Relaxed structures from a DFT study of As on Si's site at the double Shockley stacking fault (6,2) on (0001) in SiC (P63mc); 4H polytype

They can include metastable forms, forms that only their symmetry keeps from distorting, and reference structures, such as a clean host or a free molecule. Many lattices were held, and may come from another functional. Learned potentials proposed many of the starting structures, and made any amorphous part.

A periodic cell with the fault and a point defect at one site (1 As, 144 C and 143 Si atoms, charge +1), relaxed in r2SCAN:
288
Lattice="9.2277 -5.3276 0 0 10.6552 0 -1.538 0.8879 30.1994" pbc="T T T"
Si 4.614 -2.665 0.007
Si 7.69 -2.665 0.007
Si 3.076 -0.001 0.008
Si 6.152 -0.001 0.007
Si 1.538 2.663 0.007
Si 4.614 2.663 0.008
Si 7.69 2.663 0.007
Si 0 5.326 0.008
Si 3.076 5.326 0.007
Si 6.152 5.326 0.008
Si 1.538 7.99 0.007
Si 0 10.654 0.008
C 4.615 -2.665 1.894
C 7.691 -2.665 1.894
C 0.001 -0.001 1.894
C 3.077 -0.001 1.894
C 6.153 -0.002 1.894
C 1.539 2.662 1.894
C 4.615 2.662 1.894
C 7.691 2.662 1.894
C 0.001 5.326 1.894
C 3.077 5.326 1.894
C 6.153 5.326 1.894
C 1.539 7.99 1.894
Si 7.691 -4.441 2.523
Si 3.077 -1.777 2.523
Si 6.153 -1.777 2.523
Si 1.539 0.887 2.523
Si 4.615 0.887 2.523
Si 7.691 0.887 2.523
Si 0.001 3.55 2.523
Si 3.077 3.55 2.523
Si 6.153 3.55 2.523
Si 1.539 6.214 2.523
Si 4.615 6.214 2.523
Si 0.001 8.878 2.523
C 7.691 -4.441 4.418
C 3.077 -1.777 4.418
C 6.153 -1.777 4.418
C 1.539 0.887 4.418
C 4.615 0.887 4.418
C 7.691 0.887 4.418
C 0.001 3.55 4.418
C 3.077 3.551 4.418
C 6.153 3.551 4.418
C 1.539 6.214 4.418
C 4.615 6.214 4.418
C 0.001 8.878 4.418
Si 4.615 -2.665 5.037
Si 7.691 -2.665 5.037
Si 0.001 -0.001 5.037
Si 3.077 -0.001 5.037
Si 6.153 -0.001 5.037
Si 1.539 2.663 5.037
Si 4.615 2.663 5.037
Si 7.691 2.663 5.037
Si 0.001 5.326 5.037
Si 3.077 5.327 5.037
Si 6.153 5.326 5.037
Si 1.539 7.99 5.037
C 4.614 -2.664 6.928
C 7.69 -2.664 6.928
C 0 0 6.928
C 3.077 0 6.928
C 6.152 0 6.928
C 1.538 2.664 6.928
C 4.614 2.663 6.928
C 7.69 2.664 6.928
C 0 5.328 6.928
C 3.076 5.327 6.928
C 6.152 5.327 6.928
C 1.539 7.991 6.928
Si 6.152 -3.552 7.552
Si 1.539 -0.888 7.552
Si 4.615 -0.888 7.553
Si 7.69 -0.888 7.552
Si 0 1.776 7.552
Si 3.077 1.776 7.552
Si 6.152 1.776 7.554
Si 1.538 4.44 7.552
Si 4.614 4.439 7.553
Si 7.69 4.439 7.552
Si 0 7.104 7.553
Si 3.076 7.103 7.553
C 6.152 -3.552 9.451
C 1.539 -0.888 9.451
C 4.615 -0.888 9.451
C 7.69 -0.887 9.451
C 0 1.776 9.451
C 3.077 1.776 9.451
C 6.152 1.776 9.452
C 1.538 4.441 9.451
C 4.613 4.439 9.452
C 7.689 4.44 9.451
C 0 7.105 9.452
C 3.076 7.104 9.452
Si 4.614 -2.664 10.069
Si 7.689 -2.663 10.063
Si 0 -0.001 10.063
Si 3.078 -0.001 10.065
Si 6.152 0.001 10.069
Si 1.539 2.665 10.063
Si 4.615 2.664 10.069
Si 7.69 2.664 10.069
Si 0 5.33 10.066
Si 3.076 5.328 10.069
Si 6.15 5.327 10.066
Si 1.539 7.991 10.069
C 4.614 -2.664 11.964
C 7.689 -2.663 11.962
C 0 -0.001 11.962
C 3.08 -0.002 11.963
C 6.152 0 11.964
C 1.539 2.665 11.962
C 4.614 2.664 11.964
C 7.69 2.664 11.964
C 0 5.332 11.963
C 3.076 5.328 11.964
C 6.149 5.326 11.963
C 1.538 7.992 11.963
Si 6.149 -1.774 12.584
Si 1.544 0.885 12.556
Si 4.617 0.889 12.585
Si 7.688 0.89 12.585
Si 6.152 3.55 12.585
Si 0 3.558 12.556
Si 3.08 3.554 12.585
Si 1.54 6.217 12.585
Si 4.612 6.217 12.585
Si 7.685 6.213 12.556
Si 0 8.875 12.584
Si 3.076 8.877 12.585
C 3.079 -1.777 14.478
C 6.151 -1.775 14.479
C 1.573 0.868 14.464
C 4.616 0.886 14.478
C 7.691 0.891 14.477
C 0 3.592 14.464
C 3.077 3.552 14.479
C 6.15 3.551 14.477
C 1.538 6.218 14.477
C 4.612 6.214 14.478
C 7.656 6.196 14.464
C 0 8.878 14.479
Si 4.612 -0.887 15.112
Si 7.667 -0.87 15.116
As 0.001 1.776 15.108
Si 3.104 1.787 15.116
Si 6.152 1.776 15.11
Si 4.616 4.441 15.111
Si 7.686 4.411 15.116
Si 1.561 4.458 15.116
Si 0 7.101 15.111
Si 3.076 7.103 15.11
Si 6.125 7.114 15.116
Si 1.543 9.738 15.116
C 6.151 -3.552 16.996
C 1.539 -0.889 16.995
C 4.614 -0.888 16.995
C 7.69 -0.887 16.996
C 0.001 1.775 17.037
C 3.077 1.776 16.996
C 6.152 1.776 16.995
C 1.539 4.44 16.996
C 4.615 4.44 16.995
C 7.69 4.438 16.996
C 0.001 7.102 16.995
C 3.076 7.103 16.995
Si 4.61 -2.662 17.631
Si 7.667 -2.651 17.643
Si 3.079 -0.001 17.631
Si 6.148 0.003 17.631
Si 1.562 2.677 17.643
Si 4.619 2.666 17.631
Si 7.69 2.659 17.631
Si 0.001 5.33 17.631
Si 3.081 5.33 17.631
Si 6.15 5.326 17.631
Si 1.539 7.986 17.631
Si 0.001 10.628 17.643
C 4.614 -2.664 19.511
C 7.69 -2.664 19.514
C 0 0 19.514
C 3.076 0 19.51
C 6.152 0 19.511
C 1.538 2.663 19.514
C 4.614 2.663 19.511
C 7.69 2.663 19.511
C 0 5.327 19.51
C 3.076 5.327 19.511
C 6.152 5.327 19.51
C 1.538 7.991 19.511
Si 3.075 -1.777 20.144
Si 6.149 -1.774 20.146
Si 1.54 0.886 20.146
Si 4.614 0.888 20.144
Si 7.689 0.888 20.144
Si 0 3.554 20.146
Si 3.079 3.553 20.146
Si 6.152 3.551 20.144
Si 1.538 6.215 20.144
Si 4.614 6.216 20.144
Si 7.687 6.214 20.146
Si 0 8.875 20.146
C 7.689 -4.44 22.023
C 3.075 -1.776 22.023
C 6.151 -1.776 22.024
C 1.537 0.888 22.024
C 4.613 0.888 22.023
C 7.689 0.888 22.023
C -0.001 3.552 22.024
C 3.075 3.552 22.024
C 6.151 3.552 22.023
C 1.537 6.215 22.023
C 4.613 6.215 22.023
C -0.001 8.879 22.024
Si 6.151 -3.552 22.661
Si 1.538 -0.888 22.661
Si 4.613 -0.888 22.661
Si 7.689 -0.887 22.66
Si -0.001 1.776 22.661
Si 3.075 1.776 22.661
Si 6.151 1.776 22.66
Si 1.537 4.44 22.661
Si 4.613 4.44 22.66
Si 7.689 4.439 22.661
Si -0.001 7.103 22.661
Si 3.075 7.103 22.66
C 6.151 -3.552 24.548
C 1.537 -0.888 24.548
C 4.613 -0.889 24.548
C 7.689 -0.888 24.547
C -0.001 1.776 24.548
C 3.075 1.775 24.548
C 6.151 1.775 24.547
C 1.537 4.439 24.548
C 4.613 4.439 24.548
C 7.689 4.439 24.548
C -0.001 7.103 24.548
C 3.075 7.103 24.547
Si 7.689 -4.44 25.176
Si 3.075 -1.777 25.176
Si 6.151 -1.776 25.176
Si 1.537 0.887 25.176
Si 4.613 0.887 25.176
Si 7.689 0.887 25.176
Si -0.001 3.551 25.176
Si 3.075 3.551 25.176
Si 6.151 3.551 25.176
Si 1.538 6.215 25.176
Si 4.613 6.215 25.176
Si -0.001 8.879 25.176
C 6.152 -1.777 27.059
C 1.538 0.887 27.059
C 4.614 0.887 27.059
C 7.689 0.887 27.059
C 0 3.551 27.059
C 3.076 3.551 27.059
C 6.151 3.551 27.059
C 1.538 6.215 27.059
C 4.614 6.215 27.059
C 7.689 6.215 27.059
C 0 8.878 27.059
C 3.076 8.878 27.059
Si 4.614 -2.665 27.692
Si 7.689 -2.665 27.692
Si 3.076 -0.001 27.692
Si 6.152 -0.001 27.692
Si 1.538 2.663 27.692
Si 4.614 2.663 27.692
Si 7.69 2.663 27.692
Si 0 5.327 27.692
Si 3.076 5.327 27.692
Si 6.152 5.327 27.692
Si 1.538 7.99 27.692
Si 0 10.654 27.692
C 4.614 -2.665 29.583
C 7.69 -2.665 29.583
C 0 -0.001 29.583
C 3.076 -0.001 29.583
C 6.152 -0.001 29.583
C 1.538 2.663 29.583
C 4.614 2.663 29.583
C 7.69 2.663 29.583
C 0 5.326 29.583
C 3.076 5.326 29.583
C 6.152 5.326 29.583
C 1.538 7.99 29.583

A periodic cell with the fault and a point defect at one site (1 As, 144 C and 143 Si atoms, charge +1), relaxed in r2SCAN:
288
Lattice="9.2277 -5.3276 0 0 10.6552 0 -1.538 0.8879 30.1994" pbc="T T T"
Si 4.615 -2.664 0.01
Si 7.691 -2.664 0.01
Si 0.001 -0.001 0.01
Si 3.077 -0.001 0.01
Si 6.153 -0.001 0.01
Si 1.539 2.663 0.01
Si 4.615 2.663 0.01
Si 7.691 2.663 0.01
Si 0.001 5.327 0.01
Si 3.077 5.327 0.01
Si 6.153 5.327 0.01
Si 1.539 7.991 0.01
C 4.615 -2.665 1.894
C 7.691 -2.665 1.894
C 0.002 -0.001 1.894
C 3.077 -0.001 1.895
C 6.153 -0.001 1.894
C 1.54 2.663 1.894
C 4.615 2.663 1.894
C 7.691 2.663 1.894
C 0.001 5.326 1.895
C 3.077 5.326 1.894
C 6.153 5.326 1.894
C 1.539 7.99 1.894
Si 7.691 -4.441 2.525
Si 3.077 -1.777 2.525
Si 6.153 -1.777 2.525
Si 1.539 0.887 2.525
Si 4.615 0.887 2.525
Si 7.691 0.887 2.525
Si 0.002 3.551 2.525
Si 3.077 3.551 2.525
Si 6.153 3.551 2.525
Si 1.539 6.214 2.525
Si 4.615 6.214 2.525
Si 0.001 8.878 2.525
C 7.691 -4.441 4.418
C 3.077 -1.777 4.418
C 6.153 -1.777 4.418
C 1.539 0.887 4.418
C 4.615 0.887 4.418
C 7.691 0.887 4.418
C 0.001 3.551 4.418
C 3.077 3.551 4.418
C 6.153 3.551 4.418
C 1.539 6.214 4.418
C 4.615 6.214 4.418
C 0.001 8.878 4.418
Si 4.615 -2.665 5.04
Si 7.691 -2.665 5.04
Si 0.001 -0.001 5.04
Si 3.077 -0.001 5.04
Si 6.153 -0.001 5.04
Si 1.539 2.663 5.04
Si 4.615 2.663 5.04
Si 7.691 2.663 5.04
Si 0.001 5.327 5.04
Si 3.077 5.327 5.04
Si 6.153 5.327 5.04
Si 1.539 7.99 5.04
C 4.614 -2.665 6.928
C 7.69 -2.665 6.928
C 0 -0.001 6.928
C 3.076 -0.001 6.928
C 6.152 -0.001 6.928
C 1.538 2.663 6.928
C 4.614 2.663 6.928
C 7.69 2.663 6.928
C 0 5.327 6.928
C 3.076 5.327 6.928
C 6.152 5.327 6.928
C 1.538 7.991 6.928
Si 6.152 -3.552 7.555
Si 1.538 -0.889 7.555
Si 4.614 -0.889 7.555
Si 7.69 -0.889 7.555
Si 0 1.775 7.555
Si 3.076 1.775 7.555
Si 6.152 1.775 7.555
Si 1.538 4.439 7.555
Si 4.614 4.439 7.555
Si 7.69 4.439 7.555
Si 0 7.103 7.555
Si 3.076 7.103 7.555
C 6.152 -3.553 9.452
C 1.538 -0.888 9.451
C 4.614 -0.889 9.452
C 7.69 -0.889 9.452
C 0 1.775 9.452
C 3.076 1.775 9.452
C 6.152 1.775 9.452
C 1.538 4.439 9.452
C 4.614 4.439 9.452
C 7.689 4.439 9.452
C 0 7.103 9.452
C 3.076 7.103 9.452
Si 4.614 -2.665 10.07
Si 7.689 -2.665 10.069
Si 3.076 -0.001 10.069
Si 6.152 -0.001 10.069
Si 1.538 2.663 10.068
Si 4.614 2.663 10.069
Si 7.69 2.663 10.07
Si 0 5.327 10.069
Si 3.076 5.327 10.069
Si 6.152 5.327 10.069
Si 1.538 7.991 10.069
Si 0 10.654 10.069
C 4.614 -2.664 11.964
C 7.689 -2.665 11.963
C 3.077 -0.001 11.963
C 6.153 -0.001 11.963
C 1.538 2.663 11.962
C 4.615 2.663 11.963
C 7.69 2.663 11.964
C 0 5.328 11.963
C 3.076 5.328 11.963
C 6.151 5.326 11.963
C 1.538 7.992 11.963
C 0 10.654 11.963
Si 3.076 -1.777 12.583
Si 6.151 -1.777 12.583
Si 1.538 0.886 12.577
Si 4.616 0.886 12.58
Si 7.69 0.888 12.583
Si -0.001 3.552 12.577
Si 3.077 3.552 12.577
Si 6.152 3.551 12.583
Si 1.538 6.217 12.58
Si 4.614 6.215 12.583
Si 7.688 6.214 12.58
Si 0 8.878 12.583
C 3.076 -1.776 14.478
C 6.152 -1.777 14.478
C 1.539 0.886 14.477
C 4.618 0.885 14.477
C 7.691 0.887 14.478
C 0 3.552 14.477
C 3.077 3.551 14.477
C 6.152 3.551 14.478
C 1.538 6.219 14.477
C 4.614 6.215 14.478
C 7.687 6.213 14.477
C 0 8.879 14.478
Si 6.15 -3.551 15.099
Si 4.615 -0.891 15.099
Si 7.687 -0.887 15.099
Si -0.005 1.772 15.071
Si 3.082 1.772 15.071
Si 6.155 1.776 15.099
Si 1.539 4.445 15.071
Si 4.618 4.441 15.099
Si 7.69 4.437 15.099
Si -0.002 7.104 15.099
Si 3.078 7.104 15.099
Si 1.538 9.763 15.099
C 4.617 -0.89 16.991
C 7.689 -0.888 16.993
C -0.034 1.755 16.978
C 3.111 1.755 16.979
C 6.155 1.774 16.991
C 4.616 4.44 16.993
C 7.688 4.438 16.991
C 1.538 4.479 16.979
C 0.001 7.106 16.991
C 3.076 7.105 16.992
C 6.15 7.101 16.991
C 1.539 9.766 16.993
Si 4.614 -2.664 17.624
Si 7.663 -2.654 17.63
Si 3.081 -0.03 17.63
Si 6.15 0.001 17.625
As 1.539 2.663 17.622
Si 4.642 2.674 17.63
Si 7.69 2.663 17.624
Si -0.023 5.345 17.629
Si 3.099 5.345 17.63
Si 6.155 5.329 17.625
Si 1.539 7.988 17.625
Si -0.004 10.626 17.63
C 4.614 -2.664 19.508
C 7.689 -2.664 19.509
C 3.077 -0.001 19.509
C 6.151 0 19.509
C 4.615 2.664 19.509
C 7.69 2.664 19.508
C 0 5.328 19.509
C 3.077 5.328 19.509
C 6.153 5.328 19.509
C 1.538 7.99 19.509
C 0 10.654 19.509
C 1.538 2.663 19.551
Si 6.147 -1.774 20.144
Si 4.616 0.886 20.144
Si 7.686 0.891 20.144
Si 6.157 3.554 20.144
Si 1.538 6.218 20.144
Si 4.618 6.218 20.144
Si 7.688 6.214 20.144
Si 0 8.874 20.144
Si 3.077 8.874 20.144
Si 1.538 0.861 20.157
Si -0.023 3.565 20.156
Si 3.099 3.565 20.156
C 7.69 -4.439 22.023
C 3.076 -1.776 22.023
C 6.152 -1.776 22.023
C 1.538 0.888 22.026
C 4.614 0.888 22.023
C 7.689 0.888 22.023
C 0 3.552 22.026
C 3.075 3.552 22.026
C 6.152 3.552 22.023
C 1.538 6.216 22.023
C 4.614 6.216 22.023
C 0 8.879 22.023
Si 6.151 -3.551 22.662
Si 4.613 -0.888 22.662
Si 7.687 -0.886 22.664
Si -0.002 1.775 22.664
Si 3.078 1.775 22.664
Si 6.152 1.776 22.662
Si 1.538 4.443 22.664
Si 4.617 4.442 22.664
Si 7.69 4.44 22.662
Si -0.001 7.104 22.662
Si 3.076 7.103 22.662
Si 1.538 9.764 22.664
C 6.152 -3.552 24.547
C 1.538 -0.888 24.548
C 4.614 -0.888 24.547
C 7.69 -0.888 24.548
C 0 1.776 24.548
C 3.076 1.776 24.548
C 6.152 1.776 24.547
C 1.538 4.44 24.548
C 4.614 4.44 24.548
C 7.69 4.44 24.547
C 0 7.103 24.547
C 3.076 7.103 24.547
Si 7.69 -4.44 25.178
Si 3.076 -1.776 25.178
Si 6.152 -1.776 25.178
Si 1.538 0.888 25.179
Si 4.615 0.887 25.178
Si 7.69 0.888 25.178
Si 0 3.552 25.179
Si 3.076 3.552 25.179
Si 6.152 3.551 25.178
Si 1.538 6.216 25.178
Si 4.614 6.216 25.178
Si 0 8.879 25.178
C 7.69 -4.44 27.059
C 3.076 -1.776 27.059
C 6.152 -1.776 27.059
C 1.538 0.888 27.059
C 4.614 0.888 27.059
C 7.69 0.888 27.059
C 0 3.551 27.059
C 3.076 3.551 27.059
C 6.152 3.551 27.059
C 1.538 6.215 27.059
C 4.614 6.215 27.059
C 0 8.879 27.059
Si 4.614 -2.664 27.694
Si 7.69 -2.664 27.694
Si 0 0 27.694
Si 3.076 0 27.694
Si 6.152 0 27.694
Si 1.538 2.664 27.694
Si 4.614 2.663 27.694
Si 7.69 2.663 27.694
Si 0 5.327 27.694
Si 3.076 5.327 27.694
Si 6.152 5.327 27.694
Si 1.538 7.991 27.694
C 4.615 -2.664 29.583
C 7.691 -2.664 29.583
C 0.001 -0.001 29.583
C 3.077 -0.001 29.583
C 6.153 -0.001 29.583
C 1.539 2.663 29.583
C 4.615 2.663 29.583
C 7.691 2.663 29.583
C 0.001 5.327 29.583
C 3.077 5.327 29.583
C 6.153 5.327 29.583
C 1.539 7.991 29.583

A periodic cell with the fault and a point defect at one site (1 As, 144 C and 143 Si atoms, charge +1), relaxed in r2SCAN:
288
Lattice="9.2277 -5.3276 0 0 10.6552 0 -1.538 0.8879 30.1994" pbc="T T T"
Si 4.615 -2.665 0.005
Si 7.69 -2.665 0.005
Si 0.001 -0.001 0.005
Si 3.077 -0.001 0.005
Si 6.152 -0.001 0.005
Si 1.539 2.663 0.005
Si 4.615 2.663 0.005
Si 7.69 2.663 0.005
Si 0.001 5.327 0.005
Si 3.077 5.327 0.005
Si 6.152 5.327 0.005
Si 1.539 7.991 0.005
C 4.615 -2.665 1.894
C 7.691 -2.665 1.894
C 0.001 -0.001 1.894
C 3.077 -0.001 1.894
C 6.153 -0.001 1.894
C 1.539 2.662 1.894
C 4.615 2.662 1.894
C 7.691 2.662 1.894
C 0.001 5.326 1.894
C 3.077 5.326 1.894
C 6.153 5.326 1.894
C 1.539 7.99 1.894
Si 7.691 -4.441 2.52
Si 3.077 -1.777 2.52
Si 6.153 -1.777 2.52
Si 1.539 0.887 2.52
Si 4.615 0.887 2.52
Si 7.691 0.887 2.52
Si 0.001 3.55 2.52
Si 3.077 3.55 2.52
Si 6.153 3.55 2.52
Si 1.539 6.214 2.52
Si 4.615 6.214 2.521
Si 0.001 8.878 2.52
C 7.691 -4.441 4.417
C 3.077 -1.777 4.417
C 6.153 -1.777 4.417
C 1.539 0.887 4.418
C 4.615 0.887 4.417
C 7.691 0.887 4.417
C 0.001 3.55 4.417
C 3.077 3.551 4.417
C 6.153 3.55 4.417
C 1.539 6.214 4.417
C 4.615 6.214 4.417
C 0.001 8.878 4.417
Si 4.615 -2.665 5.035
Si 7.691 -2.665 5.034
Si 3.077 -0.001 5.034
Si 6.153 -0.001 5.035
Si 1.539 2.663 5.034
Si 4.615 2.663 5.034
Si 7.691 2.662 5.035
Si 0.001 5.327 5.035
Si 3.077 5.327 5.035
Si 6.153 5.326 5.035
Si 1.539 7.99 5.034
Si 0.001 10.654 5.034
C 4.614 -2.665 6.928
C 7.689 -2.664 6.928
C 3.077 -0.001 6.928
C 6.152 -0.001 6.928
C 1.538 2.664 6.928
C 4.614 2.663 6.928
C 7.69 2.663 6.928
C 0 5.327 6.928
C 3.076 5.327 6.928
C 6.151 5.327 6.928
C 1.538 7.99 6.928
C -0.001 10.654 6.928
Si 4.616 -0.89 7.549
Si -0.001 1.776 7.547
Si 3.077 1.776 7.547
Si 1.538 4.442 7.549
Si 7.687 4.438 7.549
Si 1.538 9.765 7.547
Si 6.152 -3.553 7.552
Si 7.69 -0.888 7.552
Si 6.152 1.775 7.552
Si 4.614 4.439 7.552
Si 0 7.103 7.552
Si 3.076 7.103 7.552
C 6.151 -3.552 9.452
C 4.617 -0.89 9.451
C 7.689 -0.888 9.452
C -0.001 1.776 9.451
C 3.076 1.776 9.451
C 6.151 1.775 9.452
C 1.537 4.443 9.451
C 4.613 4.439 9.452
C 7.686 4.437 9.451
C 0 7.103 9.452
C 3.076 7.104 9.452
C 1.537 9.766 9.451
Si 3.081 -0.003 10.042
Si 1.537 2.67 10.042
Si -0.006 10.652 10.042
Si 7.686 -2.662 10.071
Si 6.154 0.001 10.071
Si 4.617 2.665 10.071
Si 7.689 2.661 10.071
Si -0.003 5.329 10.071
Si 3.077 5.329 10.071
Si 6.149 5.328 10.071
Si 1.538 7.987 10.071
Si 4.614 7.989 10.071
C 3.11 -0.02 11.949
C 1.537 2.704 11.95
C -0.035 10.635 11.95
C 4.616 -2.665 11.963
C 7.688 -2.663 11.964
C 6.153 -0.002 11.963
C 4.614 2.664 11.964
C 7.687 2.663 11.963
C 0 5.33 11.963
C 3.075 5.33 11.963
C 6.149 5.326 11.963
C 1.537 7.99 11.964
Si 6.149 -1.775 12.597
As 1.537 0.888 12.594
Si 4.64 0.898 12.601
Si 7.689 0.888 12.596
Si -0.024 3.57 12.602
Si 3.098 3.57 12.601
Si 6.154 3.553 12.597
Si 1.538 6.213 12.597
Si 4.613 6.215 12.596
Si 7.662 6.226 12.601
Si -0.005 8.85 12.601
Si 3.08 8.85 12.601
C 7.689 -4.44 14.481
C 6.15 -1.776 14.481
C 1.537 0.888 14.523
C 4.614 0.888 14.481
C 7.689 0.888 14.481
C -0.001 3.552 14.481
C 3.076 3.552 14.481
C 6.152 3.552 14.481
C 1.538 6.214 14.481
C 4.613 6.215 14.481
C -0.001 8.878 14.481
C 3.076 8.878 14.481
Si 6.147 -3.55 15.117
Si 4.615 -0.889 15.117
Si 7.685 -0.885 15.117
Si -0.023 1.789 15.129
Si 3.098 1.789 15.129
Si 6.156 1.778 15.117
Si 1.537 4.442 15.117
Si 4.617 4.442 15.117
Si 7.687 4.438 15.117
Si -0.001 7.098 15.117
Si 3.076 7.099 15.117
Si 1.537 9.74 15.129
C 6.151 -3.552 16.997
C 1.538 -0.888 17
C 4.613 -0.888 16.996
C 7.689 -0.888 16.997
C 0 1.776 17
C 3.075 1.775 17
C 6.152 1.776 16.997
C 1.538 4.439 16.996
C 4.614 4.439 16.997
C 7.69 4.44 16.996
C 0 7.103 16.997
C 3.076 7.103 16.997
Si 4.613 -2.664 17.631
Si 7.686 -2.662 17.633
Si 3.078 -0.002 17.633
Si 6.152 0 17.631
Si 1.538 2.666 17.633
Si 4.617 2.665 17.633
Si 7.69 2.663 17.631
Si -0.001 5.327 17.631
Si 3.076 5.327 17.631
Si 6.151 5.328 17.631
Si 1.538 7.988 17.633
Si -0.003 10.654 17.633
C 4.613 -2.664 19.511
C 7.689 -2.664 19.511
C -0.001 0 19.511
C 3.075 0 19.511
C 6.151 0 19.511
C 1.537 2.664 19.511
C 4.613 2.664 19.511
C 7.689 2.664 19.511
C -0.001 5.328 19.511
C 3.075 5.328 19.511
C 6.151 5.328 19.511
C 1.537 7.991 19.511
Si 7.689 -4.44 20.143
Si 3.075 -1.776 20.143
Si 6.151 -1.776 20.143
Si 1.537 0.888 20.143
Si 4.614 0.888 20.143
Si 7.689 0.888 20.142
Si -0.001 3.552 20.143
Si 3.075 3.552 20.143
Si 6.151 3.552 20.143
Si 1.537 6.215 20.143
Si 4.613 6.216 20.142
Si -0.001 8.879 20.143
C 7.689 -4.439 22.023
C 3.075 -1.776 22.023
C 6.151 -1.776 22.023
C 1.537 0.888 22.023
C 4.613 0.888 22.023
C 7.689 0.888 22.023
C -0.001 3.552 22.023
C 3.075 3.552 22.023
C 6.151 3.552 22.023
C 1.537 6.216 22.023
C 4.613 6.216 22.023
C -0.001 8.88 22.023
Si 6.151 -3.551 22.658
Si 1.537 -0.888 22.658
Si 4.613 -0.888 22.658
Si 7.689 -0.888 22.658
Si -0.001 1.776 22.658
Si 3.075 1.776 22.658
Si 6.151 1.776 22.658
Si 1.537 4.44 22.658
Si 4.613 4.44 22.658
Si 7.689 4.44 22.658
Si -0.001 7.104 22.658
Si 3.075 7.104 22.658
C 6.151 -3.552 24.547
C 1.537 -0.888 24.547
C 4.613 -0.888 24.547
C 7.689 -0.888 24.547
C -0.001 1.776 24.547
C 3.075 1.776 24.547
C 6.151 1.776 24.547
C 1.537 4.44 24.547
C 4.613 4.44 24.547
C 7.689 4.44 24.547
C -0.001 7.104 24.547
C 3.075 7.104 24.547
Si 7.689 -4.44 25.173
Si 3.075 -1.776 25.173
Si 6.151 -1.776 25.173
Si 1.537 0.888 25.173
Si 4.613 0.888 25.173
Si 7.689 0.888 25.173
Si -0.001 3.552 25.173
Si 3.075 3.552 25.173
Si 6.151 3.552 25.173
Si 1.537 6.216 25.173
Si 4.613 6.216 25.173
Si -0.001 8.879 25.173
C 7.689 -4.44 27.058
C 3.076 -1.776 27.058
C 6.151 -1.776 27.058
C 1.538 0.888 27.058
C 4.614 0.888 27.058
C 7.689 0.888 27.058
C 0 3.552 27.058
C 3.076 3.551 27.058
C 6.151 3.551 27.058
C 1.538 6.215 27.058
C 4.614 6.215 27.058
C 0 8.879 27.058
Si 4.614 -2.664 27.689
Si 7.69 -2.664 27.689
Si 0 0 27.689
Si 3.076 0 27.689
Si 6.152 0 27.689
Si 1.538 2.663 27.689
Si 4.614 2.663 27.689
Si 7.69 2.663 27.689
Si 0 5.327 27.689
Si 3.076 5.327 27.689
Si 6.152 5.327 27.689
Si 1.538 7.991 27.689
C 4.614 -2.665 29.583
C 7.69 -2.665 29.582
C 0.001 -0.001 29.582
C 3.077 -0.001 29.582
C 6.152 -0.001 29.582
C 1.539 2.663 29.583
C 4.614 2.663 29.582
C 7.69 2.663 29.582
C 0.001 5.327 29.582
C 3.077 5.327 29.582
C 6.152 5.327 29.582
C 1.539 7.991 29.582
